Relaxed structures from a DFT study of MoOCl2 adsorbed on Si-terminated tetragonal MoSi2(112) precovered with 12.1 O per nm²

They can include metastable forms and reference structures, such as a clean host or a free molecule. Learned potentials proposed many of the starting structures, and made any amorphous part.

A slab (Cl2Mo25O16Si60), relaxed in rev-vdW-DF2 with the first 48 atoms held:
103
Lattice="12.8556 0 0 -3.222 9.6417 0 0 0 25" pbc="T T F"
Si 3.178 3.18 6
Si 9.606 3.18 6
Si -0.039 6.394 6
Si 6.389 6.394 6
Si 3.172 9.608 6
Si 9.6 9.608 6
Si 5.609 2.397 6.673
Si 12.036 2.397 6.673
Si 2.392 5.611 6.673
Si 8.82 5.611 6.673
Si -0.825 8.825 6.673
Si 5.603 8.825 6.673
Mo 1.581 1.583 7.321
Mo 8.009 1.583 7.321
Mo 4.793 4.797 7.321
Mo 11.22 4.797 7.321
Mo 1.576 8.011 7.321
Mo 8.004 8.011 7.321
Si 3.982 0.769 7.968
Si 10.41 0.769 7.968
Si 0.765 3.983 7.968
Si 7.193 3.983 7.968
Si 3.977 7.197 7.968
Si 10.404 7.197 7.968
Si 3.196 3.199 8.641
Si 9.624 3.199 8.641
Si -0.02 6.413 8.641
Si 6.407 6.413 8.641
Si 3.191 9.627 8.641
Si 9.619 9.627 8.641
Mo 5.597 2.385 9.289
Mo 12.024 2.385 9.289
Mo 2.38 5.599 9.289
Mo 8.808 5.599 9.289
Mo -0.836 8.813 9.289
Mo 5.591 8.813 9.289
Si 1.57 1.571 9.937
Si 7.997 1.571 9.937
Si 4.781 4.785 9.937
Si 11.209 4.785 9.937
Si 1.564 7.999 9.937
Si 7.992 7.999 9.937
Si 4 0.787 10.609
Si 10.428 0.787 10.609
Si 0.784 4.001 10.609
Si 7.212 4.001 10.609
Si 3.995 7.215 10.609
Si 10.423 7.215 10.609
Mo 3.208 3.171 11.219
Mo 9.591 3.193 11.235
Mo -0.003 6.414 11.245
Mo 6.399 6.419 11.204
Mo 9.614 9.607 11.18
Mo 3.183 9.628 11.278
Si 8.738 5.611 11.932
Si 11.99 2.348 12.01
Si 5.565 2.393 12.006
Si -0.935 8.764 11.986
Si 5.673 8.824 11.995
Si 2.438 5.549 12.079
Si -1.544 4.858 12.446
Si 1.625 1.625 12.503
Si 4.909 4.858 12.527
Si 1.616 8.05 12.541
Si 8.077 8.114 12.468
Si 8.012 1.665 12.571
Mo 0.79 3.987 13.088
Mo 4.051 7.226 13.143
Mo 3.915 0.705 13.218
Mo 10.387 7.126 13.189
Mo 10.416 0.888 13.292
Mo 7.199 3.989 13.276
Si 3.776 9.518 13.987
Si 0.286 5.971 14.375
Si 5.433 2.295 14.473
Si 5.952 6.911 14.557
Si -0.816 8.843 14.632
O 5.579 0.612 14.728
O 12.326 0.968 14.672
O 7.238 5.819 14.724
O -0.929 7.114 14.742
O 3.813 2.39 14.851
Si 2.909 6.105 14.907
Si 0.002 2.628 14.964
Si 2.418 3.404 14.983
O 9.782 5.261 14.961
O 9.139 7.759 14.957
Mo 8.496 1.745 15.059
O 6.656 3.051 15.213
Si 10.055 3.615 15.26
O 1.413 6.623 15.422
O 3.189 4.7 15.729
Si 8.617 6.261 15.713
Si 9.364 9.272 15.661
O 11.592 3.342 15.771
O 6.372 7.908 15.773
O -1.867 9.279 15.872
O 1.344 2.573 15.98
Si 6.624 9.523 15.993
O 8.143 9.49 16.729
Cl 8.988 3.265 17.083
Cl 8.058 0.248 17.216
O 8.525 6.328 17.235

A slab (Cl2Mo25O16Si60), relaxed in rev-vdW-DF2 with the first 48 atoms held:
103
Lattice="12.8556 0 0 -3.222 9.6417 0 0 0 25" pbc="T T F"
Si 3.178 3.18 6
Si 9.606 3.18 6
Si -0.039 6.394 6
Si 6.389 6.394 6
Si 3.172 9.608 6
Si 9.6 9.608 6
Si 5.609 2.397 6.673
Si 12.036 2.397 6.673
Si 2.392 5.611 6.673
Si 8.82 5.611 6.673
Si -0.825 8.825 6.673
Si 5.603 8.825 6.673
Mo 1.581 1.583 7.321
Mo 8.009 1.583 7.321
Mo 4.793 4.797 7.321
Mo 11.22 4.797 7.321
Mo 1.576 8.011 7.321
Mo 8.004 8.011 7.321
Si 3.982 0.769 7.968
Si 10.41 0.769 7.968
Si 0.765 3.983 7.968
Si 7.193 3.983 7.968
Si 3.977 7.197 7.968
Si 10.404 7.197 7.968
Si 3.196 3.199 8.641
Si 9.624 3.199 8.641
Si -0.02 6.413 8.641
Si 6.407 6.413 8.641
Si 3.191 9.627 8.641
Si 9.619 9.627 8.641
Mo 5.597 2.385 9.289
Mo 12.024 2.385 9.289
Mo 2.38 5.599 9.289
Mo 8.808 5.599 9.289
Mo -0.836 8.813 9.289
Mo 5.591 8.813 9.289
Si 1.57 1.571 9.937
Si 7.997 1.571 9.937
Si 4.781 4.785 9.937
Si 11.209 4.785 9.937
Si 1.564 7.999 9.937
Si 7.992 7.999 9.937
Si 4 0.787 10.609
Si 10.428 0.787 10.609
Si 0.784 4.001 10.609
Si 7.212 4.001 10.609
Si 3.995 7.215 10.609
Si 10.423 7.215 10.609
Mo 3.185 3.226 11.17
Mo -0.032 6.399 11.177
Mo 6.407 6.404 11.201
Mo 9.634 3.188 11.329
Mo -3.185 9.626 11.335
Mo 3.138 9.619 11.332
Si -0.767 8.792 11.866
Si 5.612 8.77 11.93
Si 12.044 2.374 11.999
Si 5.542 2.454 11.965
Si 2.411 5.601 12.04
Si 8.758 5.579 12.121
Si 1.653 1.761 12.432
Si -1.509 4.819 12.547
Si 4.855 4.907 12.541
Si 8.099 7.997 12.521
Si 8.052 1.563 12.567
Si 1.464 7.97 12.599
Mo 10.449 0.692 13.144
Mo 3.915 0.944 13.123
Mo -2.366 7.106 13.118
Mo 7.163 3.946 13.202
Mo 0.875 4 13.169
Mo 3.994 7.288 13.188
Si 6.485 0.035 13.948
Si 10.107 2.921 14.13
Si -2.483 9.422 14.105
Si 5.739 8.888 14.512
O 2.399 0.078 14.635
O 12.424 0.853 14.666
Si 0.494 8.557 14.732
O 8.68 3.568 14.752
O 5.652 7.197 14.752
O 4.991 0.03 14.919
Si -0.069 2.478 14.914
O 3.975 2.605 14.876
Si 2.085 5.513 14.9
Si 6.563 5.751 14.946
O 2.799 6.937 14.933
O 0.39 5.308 14.999
Mo 8.023 1.606 15.085
Si 5.542 3.34 15.117
O 9.854 8.154 15.094
Si 2.385 3.16 15.174
Si -0.899 6.38 15.151
Si 9.447 6.482 15.234
O 11.29 3.096 15.33
O 7.923 6.299 15.786
O 5.559 4.815 15.917
O -0.003 7.591 15.948
O 1.204 2.33 16.02
O 2.691 4.527 16.073
O 10.702 5.939 16.19
Cl 5.461 9.514 16.738
Cl 6.284 2.182 16.843

A slab (Mo24O15Si60), relaxed in rev-vdW-DF2 with the first 48 atoms held:
99
Lattice="12.8556 0 0 -3.222 9.6417 0 0 0 25" pbc="T T F"
Si 3.178 3.18 6
Si 9.606 3.18 6
Si -0.039 6.394 6
Si 6.389 6.394 6
Si 3.172 9.608 6
Si 9.6 9.608 6
Si 5.609 2.397 6.673
Si 12.036 2.397 6.673
Si 2.392 5.611 6.673
Si 8.82 5.611 6.673
Si -0.825 8.825 6.673
Si 5.603 8.825 6.673
Mo 1.581 1.583 7.321
Mo 8.009 1.583 7.321
Mo 4.793 4.797 7.321
Mo 11.22 4.797 7.321
Mo 1.576 8.011 7.321
Mo 8.004 8.011 7.321
Si 3.982 0.769 7.968
Si 10.41 0.769 7.968
Si 0.765 3.983 7.968
Si 7.193 3.983 7.968
Si 3.977 7.197 7.968
Si 10.404 7.197 7.968
Si 3.196 3.199 8.641
Si 9.624 3.199 8.641
Si -0.02 6.413 8.641
Si 6.407 6.413 8.641
Si 3.191 9.627 8.641
Si 9.619 9.627 8.641
Mo 5.597 2.385 9.289
Mo 12.024 2.385 9.289
Mo 2.38 5.599 9.289
Mo 8.808 5.599 9.289
Mo -0.836 8.813 9.289
Mo 5.591 8.813 9.289
Si 1.57 1.571 9.937
Si 7.997 1.571 9.937
Si 4.781 4.785 9.937
Si 11.209 4.785 9.937
Si 1.564 7.999 9.937
Si 7.992 7.999 9.937
Si 4 0.787 10.609
Si 10.428 0.787 10.609
Si 0.784 4.001 10.609
Si 7.212 4.001 10.609
Si 3.995 7.215 10.609
Si 10.423 7.215 10.609
Mo 3.183 3.229 11.176
Mo -0.019 6.406 11.177
Mo 6.397 6.395 11.205
Mo 9.622 3.177 11.309
Mo -3.201 9.636 11.342
Mo 3.145 9.598 11.33
Si 5.57 2.425 11.937
Si -0.781 8.8 11.882
Si 5.616 8.768 11.899
Si 12.002 2.409 11.98
Si 2.391 5.605 12.015
Si 8.776 5.564 12.171
Si 1.631 1.773 12.44
Si -1.521 4.852 12.528
Si 4.847 4.883 12.496
Si 8.098 7.984 12.514
Si 1.457 7.984 12.627
Si 8.036 1.55 12.664
Mo 3.916 0.974 13.109
Mo -2.37 7.14 13.131
Mo 10.444 0.696 13.161
Mo 7.201 3.91 13.198
Mo 0.836 4.022 13.162
Mo 4.019 7.235 13.231
Si 3.302 9.575 13.917
Si -2.516 9.493 14.114
Si 9.64 2.908 14.161
Si 5.849 8.715 14.371
O 12.308 0.897 14.621
O 2.395 0.152 14.668
Si 0.516 8.659 14.748
O 3.874 2.615 14.85
Si 5.369 3.483 14.825
O 5.753 7.07 14.777
O 5.08 0.117 14.919
Si -0.294 2.553 14.862
Si 2.085 5.492 14.906
O 0.392 5.382 14.975
Si 6.706 5.638 15.034
O 2.901 6.861 14.958
O 9.828 8.226 15.111
Si 2.232 3.137 15.169
O 11.024 3.144 15.203
Si -0.862 6.484 15.155
Si 9.505 6.532 15.281
O 8.01 6.258 15.898
O 0.98 2.392 15.999
O 5.595 4.696 15.951
O 0.07 7.672 15.963
O 2.617 4.476 16.09
O 10.778 6.044 16.237
